Relaxed structures from a DFT study of Ta in place of Ga at the 180° domain wall on (21-30) in wurtzite GaN

They can include metastable forms and reference structures, such as a clean host or a free molecule. Learned potentials proposed many of the starting structures, and made any amorphous part.

The defect with the wall at one place (Ga107N108Ta, charge +2), relaxed in r2SCAN+rVV10:
216
Lattice="10.3488 0 0 0 8.4054 0 -0.0001 2.9988 28.1843" pbc="T T T"
N 2.782 0.244 0.39
N 7.957 0.243 0.39
Ga 4.757 0.259 0.395
Ga 9.931 0.259 0.394
N 0.195 2.028 0.74
Ga 2.17 2.012 0.74
N 5.369 2.028 0.741
Ga 7.344 2.011 0.739
N 2.778 5.657 1.441
Ga 4.757 5.661 1.446
N 7.952 5.657 1.44
Ga 9.932 5.66 1.445
Ga 2.148 7.441 1.74
Ga 7.322 7.441 1.739
N 0.211 7.449 1.756
N 5.385 7.45 1.757
Ga 4.734 2.649 2.44
Ga 9.908 2.649 2.438
N 2.793 2.651 2.453
N 7.968 2.651 2.452
N 0.208 4.44 2.799
Ga 2.15 4.446 2.783
N 5.381 4.44 2.801
Ga 7.323 4.445 2.782
N 2.789 8.052 3.486
Ga 4.735 8.055 3.482
N 7.964 8.052 3.485
Ga 9.909 8.054 3.48
N 0.203 1.446 3.833
Ga 2.15 1.443 3.825
N 5.376 1.447 3.836
Ga 7.323 1.443 3.823
N 2.789 5.047 4.531
Ga 4.736 5.048 4.521
N 7.964 5.046 4.529
Ga 9.909 5.047 4.516
N 0.203 6.847 4.869
Ga 2.151 6.848 4.854
N 5.376 6.848 4.871
Ga 7.325 6.848 4.853
Ga 9.91 2.045 5.548
N 2.789 2.047 5.57
Ga 4.737 2.046 5.553
N 7.963 2.046 5.567
N 0.203 3.844 5.91
Ga 2.151 3.846 5.895
N 5.375 3.846 5.917
Ga 7.322 3.845 5.893
Ga 4.736 7.449 6.588
N 7.962 7.449 6.603
Ga 9.909 7.449 6.582
N 2.788 7.45 6.606
N 0.2 0.842 6.95
Ga 2.148 0.843 6.932
Ga 7.32 0.842 6.929
N 5.373 0.843 6.955
Ga 4.736 4.449 7.631
N 7.96 4.446 7.647
Ga 9.907 4.45 7.614
N 2.787 4.449 7.652
N 0.199 6.247 7.987
Ga 2.146 6.249 7.964
N 5.372 6.249 7.992
Ga 7.317 6.247 7.962
N 2.783 1.444 8.69
Ga 4.731 1.446 8.664
N 7.956 1.442 8.685
Ga 9.9 1.445 8.651
N 0.199 3.242 9.025
Ga 2.145 3.24 8.997
N 5.363 3.244 9.039
Ga 7.307 3.238 8.996
Ga 4.734 6.848 9.708
Ga 9.901 6.849 9.691
N 2.79 6.855 9.722
N 7.963 6.853 9.718
Ga 2.148 8.643 10.049
Ga 7.305 8.642 10.045
N 0.206 8.643 10.057
N 5.367 8.646 10.073
Ga 9.875 3.892 10.688
N 2.784 3.849 10.774
N 7.958 3.846 10.756
Ga 4.741 3.855 10.76
N 0.186 5.644 11.082
Ga 2.172 5.645 11.055
N 5.353 5.641 11.086
Ga 7.329 5.639 11.05
Ga 9.892 9.228 11.727
N 2.762 9.26 11.796
Ga 4.763 9.275 11.773
N 7.941 9.257 11.776
N 0.134 2.643 12.117
Ga 2.208 2.618 12.077
N 5.361 2.648 12.144
Ga 7.332 2.626 12.094
N 2.228 6.247 12.924
N 7.412 6.249 12.912
Ga 0.264 6.315 12.88
Ga 5.428 6.263 12.91
Ga 2.857 8.018 13.28
N 4.823 8.033 13.273
Ga 7.998 8.024 13.271
N 9.988 8.054 13.277
Ta 0.233 3.25 13.955
N 7.482 3.245 13.953
N 2.188 3.261 13.998
Ga 5.452 3.252 13.974
N 4.819 5.039 14.29
Ga 2.898 5.1 14.302
Ga 7.985 5.069 14.286
N 9.995 5.073 14.288
Ga 0.3 8.589 14.997
Ga 5.454 8.639 14.986
N 7.401 8.646 14.99
N 2.231 8.652 14.994
N 4.824 2.046 15.33
N 9.998 2.022 15.344
Ga 2.901 2.011 15.392
Ga 7.986 2.028 15.358
N 2.237 5.648 16.028
Ga 5.459 5.65 16.05
N 7.412 5.645 16.025
Ga 0.305 5.675 16.103
Ga 2.883 7.449 16.407
N 4.823 7.449 16.374
Ga 8.034 7.446 16.398
N 9.988 7.45 16.385
N 2.236 2.643 17.075
Ga 5.459 2.646 17.098
N 7.411 2.641 17.072
Ga 0.303 2.649 17.158
Ga 2.882 4.448 17.442
N 4.824 4.445 17.412
Ga 8.038 4.446 17.434
N 9.993 4.441 17.411
Ga 0.286 8.049 18.145
N 2.231 8.048 18.111
Ga 5.458 8.046 18.131
N 7.406 8.046 18.109
Ga 2.877 9.842 18.492
N 4.82 9.847 18.454
Ga 8.036 9.843 18.484
N 9.987 9.843 18.464
N 2.228 5.045 19.146
N 7.405 5.044 19.145
Ga 0.283 5.048 19.184
Ga 5.457 5.047 19.172
Ga 2.87 6.844 19.52
N 4.816 6.845 19.493
Ga 8.04 6.844 19.517
N 9.989 6.844 19.495
Ga 0.28 10.448 20.226
N 2.226 10.449 20.193
Ga 5.454 10.449 20.213
N 7.401 10.448 20.191
N 4.814 3.843 20.531
N 9.987 3.841 20.533
Ga 2.868 3.844 20.555
Ga 8.039 3.843 20.553
N 2.225 7.446 21.229
Ga 5.452 7.447 21.247
N 7.4 7.446 21.227
Ga 0.278 7.446 21.252
Ga 2.866 9.245 21.597
N 4.812 9.246 21.575
Ga 8.037 9.245 21.595
N 9.985 9.243 21.578
Ga 0.277 4.444 22.287
N 2.224 4.445 22.266
Ga 5.451 4.444 22.283
N 7.399 4.444 22.265
Ga 2.864 6.244 22.629
N 4.811 6.243 22.612
Ga 8.037 6.243 22.628
N 9.985 6.242 22.613
Ga 0.274 9.847 23.328
N 2.223 9.848 23.311
Ga 5.449 9.848 23.325
N 7.397 9.848 23.31
Ga 2.865 3.243 23.661
N 4.811 3.243 23.651
Ga 8.039 3.242 23.66
N 9.985 3.242 23.651
N 2.223 6.843 24.346
N 7.398 6.843 24.346
Ga 0.276 6.846 24.356
Ga 5.451 6.847 24.355
Ga 2.866 8.64 24.699
N 4.811 8.643 24.694
Ga 8.039 8.64 24.698
N 9.985 8.642 24.695
Ga 0.277 3.844 25.397
N 2.219 3.849 25.381
Ga 5.451 3.844 25.397
N 7.393 3.849 25.38
Ga 2.866 5.641 25.741
N 4.807 5.639 25.728
Ga 8.04 5.64 25.74
N 9.981 5.638 25.728
N 2.216 9.245 26.424
N 7.39 9.245 26.424
Ga 0.278 9.253 26.44
Ga 5.452 9.254 26.44
Ga 2.844 11.034 26.734
N 4.822 11.038 26.74
Ga 8.018 11.034 26.733
N 9.997 11.038 26.74
Ga 0.257 6.278 27.44
N 2.232 6.261 27.441
Ga 5.431 6.278 27.44
N 7.406 6.261 27.44
Ga 2.844 8.031 27.785
N 4.818 8.046 27.791
Ga 8.018 8.03 27.784
N 9.992 8.046 27.79

The defect with the wall at one place (Ga107N108Ta, charge +2), relaxed in r2SCAN+rVV10:
216
Lattice="10.3488 0 0 0 8.4054 0 -0.0001 2.9988 28.1843" pbc="T T T"
N 2.783 0.243 0.391
N 7.957 0.243 0.39
Ga 4.757 0.259 0.395
Ga 9.931 0.259 0.395
N 0.195 2.028 0.74
Ga 2.17 2.012 0.74
N 5.369 2.029 0.741
Ga 7.344 2.011 0.739
N 2.778 5.657 1.441
Ga 4.757 5.661 1.446
N 7.953 5.657 1.44
Ga 9.932 5.661 1.444
Ga 2.148 7.441 1.741
Ga 7.323 7.441 1.74
N 0.211 7.449 1.757
N 5.385 7.45 1.758
Ga 4.734 2.649 2.44
Ga 9.909 2.649 2.438
N 2.793 2.651 2.454
N 7.968 2.651 2.453
N 0.208 4.44 2.798
Ga 2.15 4.446 2.783
N 5.382 4.441 2.8
Ga 7.323 4.446 2.781
N 2.789 8.052 3.488
Ga 4.735 8.055 3.483
N 7.964 8.052 3.486
Ga 9.909 8.055 3.48
N 0.203 1.446 3.834
Ga 2.15 1.443 3.825
N 5.377 1.447 3.836
Ga 7.324 1.443 3.824
N 2.79 5.048 4.53
Ga 4.736 5.048 4.52
N 7.964 5.047 4.528
Ga 9.91 5.048 4.515
N 0.203 6.847 4.87
Ga 2.152 6.848 4.856
N 5.377 6.848 4.873
Ga 7.325 6.848 4.855
Ga 9.91 2.045 5.549
N 2.789 2.047 5.571
Ga 4.737 2.046 5.554
N 7.963 2.046 5.568
N 0.203 3.844 5.908
Ga 2.151 3.847 5.894
N 5.375 3.846 5.915
Ga 7.322 3.846 5.891
N 7.962 7.449 6.606
N 2.788 7.45 6.609
Ga 4.736 7.45 6.589
Ga 9.909 7.45 6.583
Ga 2.148 0.843 6.933
Ga 7.321 0.843 6.93
N 0.2 0.843 6.952
N 5.373 0.844 6.956
N 2.787 4.45 7.648
Ga 4.735 4.449 7.627
N 7.961 4.448 7.643
Ga 9.906 4.45 7.61
N 0.2 6.245 7.987
Ga 2.149 6.248 7.971
N 5.372 6.248 7.994
Ga 7.319 6.247 7.967
N 2.783 1.447 8.692
Ga 4.733 1.444 8.669
N 7.957 1.445 8.687
Ga 9.902 1.444 8.658
N 0.2 3.245 9.02
Ga 2.147 3.246 8.996
N 5.364 3.247 9.034
Ga 7.308 3.244 8.993
N 2.783 6.845 9.731
N 7.959 6.846 9.725
Ga 4.732 6.85 9.703
Ga 9.903 6.853 9.685
Ga 2.147 8.641 10.041
Ga 7.306 8.641 10.038
N 0.2 8.648 10.067
N 5.363 8.649 10.079
Ga 9.877 3.886 10.681
Ga 4.741 3.849 10.752
N 2.781 3.859 10.768
N 7.955 3.854 10.751
N 0.197 5.646 11.111
N 5.372 5.644 11.11
Ga 7.307 5.648 11.089
Ga 2.144 5.657 11.104
N 2.785 9.247 11.816
N 7.96 9.243 11.797
Ga 9.879 9.204 11.768
Ga 4.742 9.251 11.806
N 0.135 2.642 12.105
Ga 2.214 2.621 12.064
N 5.358 2.64 12.132
Ga 7.332 2.628 12.078
N 2.777 6.256 12.833
Ga 4.761 6.28 12.807
N 7.949 6.266 12.822
Ga 9.898 6.327 12.773
Ga 2.179 8.03 13.172
Ga 7.328 8.045 13.161
N 0.195 8.066 13.179
N 5.36 8.05 13.181
N 7.481 3.24 13.939
Ta 0.236 3.253 13.944
N 2.194 3.252 13.987
Ga 5.452 3.253 13.96
N 4.842 5.024 14.311
Ga 2.885 5.065 14.345
Ga 7.947 5.052 14.306
N 10.03 5.061 14.305
Ga 0.273 8.601 15.041
Ga 5.433 8.648 15.028
N 7.422 8.649 15.007
N 2.239 8.651 15.017
Ga 7.99 2.023 15.35
N 9.997 2.03 15.344
N 4.822 2.051 15.325
Ga 2.902 2 15.386
N 2.23 5.649 16.038
Ga 5.458 5.648 16.045
N 7.408 5.649 16.026
Ga 0.301 5.671 16.098
N 4.816 7.441 16.378
N 9.98 7.44 16.393
Ga 2.88 7.45 16.401
Ga 8.032 7.451 16.391
N 2.237 2.644 17.071
N 7.411 2.644 17.066
Ga 5.459 2.65 17.096
Ga 0.304 2.652 17.158
Ga 2.883 4.445 17.449
N 4.823 4.447 17.415
Ga 8.039 4.444 17.437
N 9.992 4.443 17.414
N 2.23 8.046 18.112
Ga 5.458 8.045 18.135
N 7.405 8.044 18.108
Ga 0.288 8.048 18.151
Ga 2.875 9.841 18.489
N 4.819 9.847 18.45
Ga 8.034 9.843 18.479
N 9.987 9.843 18.462
N 2.227 5.045 19.149
N 7.405 5.045 19.144
Ga 0.282 5.048 19.185
Ga 5.457 5.047 19.173
Ga 2.869 6.844 19.521
N 4.815 6.845 19.495
Ga 8.039 6.845 19.517
N 9.988 6.844 19.498
Ga 0.279 10.447 20.225
N 2.226 10.448 20.191
Ga 5.453 10.449 20.211
N 7.401 10.448 20.188
N 4.814 3.843 20.532
N 9.987 3.841 20.534
Ga 2.868 3.843 20.556
Ga 8.038 3.842 20.553
N 2.225 7.446 21.23
Ga 5.452 7.446 21.248
N 7.399 7.446 21.228
Ga 0.278 7.445 21.253
Ga 2.865 9.245 21.596
N 4.812 9.246 21.573
Ga 8.036 9.245 21.593
N 9.985 9.243 21.578
Ga 0.276 4.443 22.287
N 2.223 4.444 22.267
Ga 5.45 4.444 22.284
N 7.398 4.444 22.265
Ga 2.864 6.243 22.63
N 4.811 6.243 22.613
Ga 8.037 6.243 22.628
N 9.985 6.242 22.614
Ga 0.274 9.847 23.328
N 2.223 9.848 23.31
Ga 5.448 9.848 23.324
N 7.397 9.848 23.309
Ga 2.865 3.242 23.661
N 4.811 3.243 23.651
Ga 8.038 3.242 23.66
N 9.985 3.242 23.652
N 2.223 6.843 24.347
N 7.397 6.843 24.346
Ga 0.276 6.846 24.357
Ga 5.45 6.847 24.355
Ga 2.865 8.64 24.699
N 4.811 8.643 24.694
Ga 8.039 8.64 24.698
N 9.985 8.642 24.695
Ga 0.276 3.844 25.398
N 2.218 3.849 25.381
Ga 5.451 3.844 25.397
N 7.393 3.849 25.38
Ga 2.866 5.64 25.741
N 4.807 5.639 25.728
Ga 8.04 5.64 25.741
N 9.981 5.638 25.729
N 2.216 9.245 26.424
N 7.39 9.245 26.423
Ga 0.278 9.253 26.44
Ga 5.452 9.254 26.439
Ga 2.844 11.034 26.735
N 4.822 11.038 26.741
Ga 8.018 11.034 26.734
N 9.996 11.037 26.74
Ga 0.257 6.278 27.441
N 2.232 6.261 27.441
Ga 5.431 6.278 27.441
N 7.406 6.261 27.44
Ga 2.844 8.031 27.785
N 4.818 8.046 27.791
Ga 8.018 8.031 27.784
N 9.992 8.046 27.79

The defect with the wall at one place (Ga107N108Ta, charge +2), relaxed in r2SCAN+rVV10:
216
Lattice="10.3488 0 0 0 8.4054 0 -0.0001 2.9988 28.1843" pbc="T T T"
N 2.785 0.243 0.393
N 7.96 0.243 0.392
Ga 4.76 0.259 0.398
Ga 9.934 0.258 0.398
N 0.198 2.028 0.742
Ga 2.173 2.011 0.741
N 5.372 2.028 0.742
Ga 7.347 2.012 0.741
N 2.782 5.657 1.443
Ga 4.76 5.661 1.448
N 7.956 5.657 1.442
Ga 9.935 5.66 1.447
Ga 2.151 7.441 1.743
Ga 7.326 7.441 1.742
N 0.214 7.449 1.759
N 5.388 7.449 1.76
Ga 4.737 2.649 2.441
Ga 9.912 2.648 2.44
N 2.797 2.65 2.455
N 7.971 2.651 2.454
N 0.211 4.439 2.801
Ga 2.153 4.445 2.784
N 5.385 4.44 2.803
Ga 7.327 4.446 2.784
N 2.793 8.051 3.489
Ga 4.738 8.054 3.485
N 7.967 8.051 3.489
Ga 9.913 8.054 3.484
N 0.206 1.445 3.836
Ga 2.153 1.442 3.826
N 5.38 1.446 3.837
Ga 7.327 1.443 3.825
N 2.793 5.046 4.531
Ga 4.739 5.047 4.522
N 7.967 5.047 4.531
Ga 9.913 5.047 4.519
N 0.206 6.846 4.873
Ga 2.155 6.847 4.858
N 5.38 6.847 4.875
Ga 7.329 6.847 4.857
N 2.792 2.046 5.57
Ga 4.74 2.046 5.554
N 7.967 2.047 5.569
Ga 9.914 2.045 5.551
N 0.206 3.843 5.913
Ga 2.155 3.845 5.897
N 5.379 3.845 5.918
Ga 7.326 3.846 5.895
N 2.791 7.448 6.61
Ga 4.739 7.449 6.591
N 7.966 7.449 6.608
Ga 9.913 7.448 6.587
Ga 2.153 0.842 6.932
Ga 7.324 0.842 6.93
N 0.204 0.842 6.952
N 5.378 0.843 6.956
N 2.79 4.447 7.65
Ga 4.737 4.449 7.629
N 7.965 4.449 7.648
Ga 9.911 4.449 7.616
N 0.204 6.245 7.993
Ga 2.153 6.246 7.973
N 5.376 6.248 7.997
Ga 7.322 6.248 7.97
N 2.787 1.444 8.687
Ga 4.735 1.444 8.666
N 7.962 1.446 8.686
Ga 9.907 1.442 8.657
N 0.203 3.242 9.027
Ga 2.154 3.243 9.006
N 5.372 3.244 9.038
Ga 7.316 3.243 8.997
N 2.785 6.845 9.733
Ga 4.735 6.849 9.709
N 7.963 6.848 9.729
Ga 9.909 6.847 9.696
Ga 2.153 8.646 10.043
Ga 7.313 8.645 10.035
N 0.203 8.648 10.065
N 5.371 8.651 10.076
Ga 4.734 3.855 10.743
Ga 9.89 3.879 10.691
N 2.781 3.846 10.767
N 7.956 3.848 10.763
N 0.195 5.646 11.124
Ga 2.148 5.646 11.095
N 5.367 5.648 11.119
Ga 7.306 5.651 11.084
Ga 4.738 9.239 11.797
Ga 9.895 9.2 11.766
N 2.79 9.252 11.802
N 7.964 9.259 11.798
N 0.193 2.634 12.144
Ga 2.201 2.638 12.127
Ga 7.286 2.631 12.085
N 5.364 2.645 12.164
Ga 4.735 6.255 12.845
N 7.966 6.25 12.841
Ga 9.893 6.299 12.816
N 2.787 6.246 12.852
Ga 7.329 8.044 13.141
Ga 2.186 8.044 13.156
N 5.36 8.04 13.172
N 0.192 8.055 13.174
N 7.995 3.278 13.85
N 2.712 3.249 13.888
Ga 4.74 3.268 13.873
Ta 9.954 3.264 13.891
N 5.351 5.04 14.222
N 0.167 5.072 14.243
Ga 2.246 5.063 14.242
Ga 7.308 5.09 14.211
Ga 0.291 8.599 15.033
N 2.243 8.637 15.008
N 7.427 8.647 14.99
Ga 5.427 8.656 15.013
Ga 2.857 1.996 15.39
N 4.829 2.031 15.354
Ga 7.976 1.985 15.402
N 10.053 2.02 15.378
N 7.42 5.651 16.045
Ga 0.298 5.684 16.149
N 2.249 5.654 16.062
Ga 5.434 5.657 16.087
Ga 2.889 7.448 16.393
N 4.821 7.45 16.375
Ga 8.039 7.438 16.384
N 9.981 7.452 16.392
N 2.237 2.644 17.082
Ga 5.452 2.647 17.085
N 7.411 2.656 17.068
Ga 0.317 2.655 17.166
Ga 2.883 4.441 17.444
N 4.819 4.438 17.421
N 9.991 4.437 17.424
Ga 8.043 4.457 17.432
N 2.236 8.047 18.108
N 7.41 8.05 18.101
Ga 5.463 8.051 18.135
Ga 0.293 8.055 18.154
Ga 2.882 9.84 18.492
Ga 8.041 9.842 18.488
N 9.989 9.847 18.47
N 4.827 9.851 18.455
N 7.407 5.045 19.146
Ga 0.287 5.05 19.195
N 2.231 5.044 19.15
Ga 5.46 5.046 19.178
Ga 2.872 6.845 19.517
N 4.819 6.846 19.492
Ga 8.041 6.848 19.514
N 9.991 6.846 19.497
Ga 0.284 10.449 20.23
N 2.23 10.448 20.194
Ga 5.455 10.45 20.213
N 7.403 10.451 20.19
N 4.816 3.844 20.535
N 9.989 3.842 20.54
Ga 2.87 3.843 20.558
Ga 8.041 3.845 20.555
N 2.228 7.446 21.229
Ga 5.454 7.447 21.248
N 7.402 7.448 21.226
Ga 0.281 7.447 21.254
Ga 2.868 9.245 21.598
N 4.815 9.247 21.576
Ga 8.039 9.246 21.595
N 9.987 9.244 21.582
Ga 0.279 4.445 22.292
N 2.226 4.445 22.269
Ga 5.453 4.445 22.287
N 7.4 4.446 22.267
Ga 2.866 6.244 22.63
N 4.814 6.244 22.613
Ga 8.039 6.245 22.629
N 9.987 6.243 22.616
Ga 0.277 9.847 23.331
N 2.225 9.848 23.312
Ga 5.451 9.848 23.326
N 7.399 9.848 23.311
Ga 2.867 3.243 23.663
N 4.813 3.244 23.653
Ga 8.041 3.243 23.662
N 9.987 3.243 23.655
N 2.225 6.843 24.348
N 7.4 6.844 24.347
Ga 0.279 6.847 24.359
Ga 5.453 6.847 24.357
Ga 2.868 8.64 24.701
N 4.813 8.644 24.696
Ga 8.041 8.641 24.7
N 9.987 8.643 24.698
Ga 0.279 3.844 25.401
N 2.221 3.849 25.383
Ga 5.453 3.844 25.399
N 7.395 3.85 25.382
Ga 2.869 5.641 25.742
N 4.809 5.639 25.729
Ga 8.043 5.641 25.742
N 9.984 5.639 25.73
N 2.218 9.245 26.426
N 7.392 9.246 26.425
Ga 0.28 9.253 26.442
Ga 5.455 9.254 26.441
Ga 2.846 11.034 26.737
N 4.825 11.038 26.742
Ga 8.02 11.035 26.736
N 9.999 11.038 26.743
Ga 0.259 6.278 27.442
N 2.235 6.261 27.442
Ga 5.433 6.278 27.442
N 7.409 6.261 27.442
Ga 2.847 8.031 27.787
N 4.821 8.046 27.793
Ga 8.021 8.031 27.786
N 9.995 8.045 27.793

The defect with the wall at one place (Ga107N108Ta, charge +2), relaxed in r2SCAN+rVV10:
216
Lattice="10.3488 0 0 0 8.4054 0 -0.0001 2.9988 28.1843" pbc="T T T"
N 2.785 0.243 0.392
N 7.96 0.243 0.392
Ga 4.76 0.259 0.397
Ga 9.934 0.258 0.397
N 0.198 2.027 0.742
Ga 2.173 2.011 0.742
N 5.372 2.028 0.743
Ga 7.347 2.011 0.742
N 2.782 5.657 1.443
Ga 4.761 5.66 1.448
N 7.956 5.657 1.443
Ga 9.935 5.66 1.447
Ga 2.152 7.441 1.742
Ga 7.326 7.441 1.742
N 0.214 7.449 1.759
N 5.388 7.449 1.759
Ga 4.738 2.649 2.442
Ga 9.912 2.648 2.441
N 2.797 2.65 2.455
N 7.972 2.651 2.455
N 0.212 4.439 2.801
Ga 2.154 4.445 2.785
N 5.386 4.44 2.803
Ga 7.328 4.445 2.785
N 2.794 8.051 3.489
Ga 4.739 8.055 3.484
N 7.968 8.051 3.489
Ga 9.914 8.054 3.483
N 0.207 1.446 3.836
Ga 2.155 1.442 3.826
N 5.381 1.446 3.838
Ga 7.328 1.442 3.826
N 2.794 5.047 4.532
Ga 4.74 5.047 4.522
N 7.969 5.047 4.532
Ga 9.914 5.047 4.519
N 0.208 6.846 4.872
Ga 2.157 6.847 4.857
N 5.382 6.847 4.874
Ga 7.33 6.848 4.857
N 2.794 2.046 5.57
Ga 4.742 2.046 5.555
N 7.969 2.046 5.571
Ga 9.916 2.045 5.551
N 0.208 3.844 5.914
Ga 2.156 3.845 5.897
N 5.381 3.845 5.918
Ga 7.328 3.845 5.897
N 2.793 7.449 6.608
Ga 4.741 7.45 6.59
N 7.968 7.449 6.608
Ga 9.915 7.45 6.585
Ga 2.155 0.843 6.934
Ga 7.326 0.842 6.933
N 0.206 0.843 6.954
N 5.38 0.844 6.957
Ga 4.74 4.449 7.629
Ga 9.913 4.45 7.617
N 2.792 4.447 7.65
N 7.967 4.448 7.651
N 0.206 6.246 7.991
Ga 2.155 6.247 7.971
N 5.378 6.248 7.994
Ga 7.324 6.248 7.969
N 2.789 1.445 8.689
Ga 4.738 1.445 8.667
N 7.964 1.445 8.69
Ga 9.908 1.444 8.658
N 0.205 3.243 9.03
Ga 2.156 3.244 9.007
N 5.374 3.246 9.038
Ga 7.318 3.243 9.001
N 2.787 6.848 9.729
Ga 4.736 6.849 9.704
N 7.965 6.847 9.728
Ga 9.91 6.85 9.691
Ga 2.156 8.647 10.048
Ga 7.316 8.643 10.043
N 0.204 8.65 10.069
N 5.373 8.649 10.076
Ga 4.738 3.854 10.746
Ga 9.894 3.88 10.694
N 7.959 3.848 10.771
N 2.783 3.851 10.769
N 0.199 5.651 11.115
Ga 2.152 5.654 11.093
N 5.37 5.651 11.115
Ga 7.31 5.655 11.087
N 2.783 9.244 11.808
Ga 4.737 9.24 11.791
N 7.959 9.247 11.808
Ga 9.893 9.203 11.763
Ga 2.212 2.637 12.124
Ga 7.283 2.624 12.086
N 0.197 2.645 12.154
N 5.36 2.646 12.162
N 2.786 6.259 12.846
Ga 4.738 6.251 12.836
N 7.966 6.253 12.842
Ga 9.896 6.29 12.804
N 5.375 8.045 13.196
N 0.208 8.056 13.193
Ga 2.158 8.055 13.198
Ga 7.31 8.051 13.195
N 2.768 3.245 13.899
Ga 4.739 3.248 13.901
N 7.983 3.244 13.892
Ta 9.932 3.253 13.903
N 5.346 5.04 14.213
N 0.182 5.059 14.219
Ga 2.257 5.068 14.227
Ga 7.305 5.084 14.204
Ga 9.927 8.623 14.915
N 2.771 8.658 14.917
Ga 4.76 8.666 14.912
N 7.964 8.659 14.906
N 0.187 2.041 15.277
Ga 2.254 2.023 15.303
N 5.354 2.045 15.264
Ga 7.309 1.99 15.299
N 7.414 5.64 16.04
N 2.244 5.646 16.051
Ga 0.298 5.686 16.128
Ga 5.433 5.66 16.075
Ga 2.862 7.423 16.43
N 4.83 7.434 16.398
Ga 8.013 7.41 16.424
N 9.999 7.435 16.409
N 7.418 2.65 17.094
N 2.247 2.651 17.105
Ga 5.434 2.659 17.136
Ga 0.296 2.666 17.197
Ga 2.882 4.442 17.44
N 4.81 4.447 17.418
Ga 8.039 4.438 17.425
N 9.986 4.444 17.413
Ga 5.459 8.049 18.128
Ga 0.288 8.053 18.143
N 2.225 8.051 18.116
N 7.401 8.052 18.111
Ga 2.878 9.839 18.49
N 4.813 9.842 18.462
Ga 8.037 9.847 18.476
N 9.983 9.839 18.468
N 2.226 5.047 19.146
N 7.406 5.046 19.142
Ga 0.282 5.055 19.191
Ga 5.459 5.052 19.179
Ga 2.87 6.843 19.524
N 4.815 6.848 19.496
Ga 8.039 6.844 19.519
N 9.987 6.849 19.497
Ga 0.281 10.447 20.232
N 2.225 10.448 20.193
Ga 5.456 10.449 20.219
N 7.402 10.447 20.19
N 4.813 3.844 20.532
N 9.986 3.842 20.534
Ga 2.866 3.843 20.554
Ga 8.036 3.843 20.551
N 2.224 7.447 21.231
Ga 5.451 7.447 21.249
N 7.399 7.447 21.229
Ga 0.277 7.447 21.253
Ga 2.865 9.246 21.598
N 4.812 9.246 21.578
Ga 8.036 9.246 21.595
N 9.984 9.244 21.582
Ga 0.276 4.444 22.288
N 2.224 4.445 22.267
Ga 5.45 4.444 22.285
N 7.398 4.444 22.265
Ga 2.864 6.244 22.631
N 4.811 6.243 22.614
Ga 8.036 6.244 22.629
N 9.985 6.242 22.615
Ga 0.274 9.847 23.331
N 2.223 9.848 23.313
Ga 5.449 9.848 23.328
N 7.397 9.848 23.312
Ga 2.865 3.243 23.662
N 4.811 3.244 23.652
Ga 8.038 3.243 23.661
N 9.985 3.243 23.653
N 2.224 6.843 24.348
N 7.398 6.843 24.347
Ga 0.277 6.846 24.358
Ga 5.451 6.847 24.357
Ga 2.866 8.64 24.701
N 4.811 8.643 24.697
Ga 8.04 8.64 24.7
N 9.986 8.642 24.698
Ga 0.277 3.844 25.399
N 2.219 3.849 25.382
Ga 5.452 3.844 25.399
N 7.394 3.849 25.382
Ga 2.867 5.641 25.743
N 4.808 5.639 25.73
Ga 8.041 5.64 25.742
N 9.982 5.638 25.73
N 2.217 9.245 26.427
N 7.391 9.245 26.426
Ga 0.279 9.253 26.442
Ga 5.454 9.254 26.442
Ga 2.845 11.034 26.736
N 4.824 11.038 26.742
Ga 8.019 11.034 26.736
N 9.998 11.037 26.742
Ga 0.259 6.277 27.442
N 2.234 6.261 27.443
Ga 5.433 6.278 27.442
N 7.408 6.261 27.442
Ga 2.847 8.031 27.787
N 4.821 8.046 27.793
Ga 8.02 8.03 27.787
N 9.995 8.045 27.793
